Relaxed surfaces of Ni5Al4As2 (P-3m1)

Miller indices refer to the conventional cell with roughly a = 4.0 Å, c = 9.9 Å. A slab's termination, or an adsorbate's site, needn't be the most stable one. Unless it was free, the lattice is the bulk crystal's, which may come from another functional.

A (0001) slab (4 Al, 2 As and 5 Ni atoms), relaxed in r2SCAN:
11
Lattice="3.9955 0 0 -1.9977 3.4602 0 0 0 22.2322" pbc="T T F"
As 0 2.307 7.004
Ni 1.998 1.153 7.846
Al 0 0 8.563
Ni 0 2.307 9.453
Al 1.998 1.153 10.289
Ni 0 0 11.116
Al 0 2.307 11.943
Ni 1.998 1.153 12.779
Al 0 0 13.669
Ni 0 2.307 14.386
As 1.998 1.153 15.228
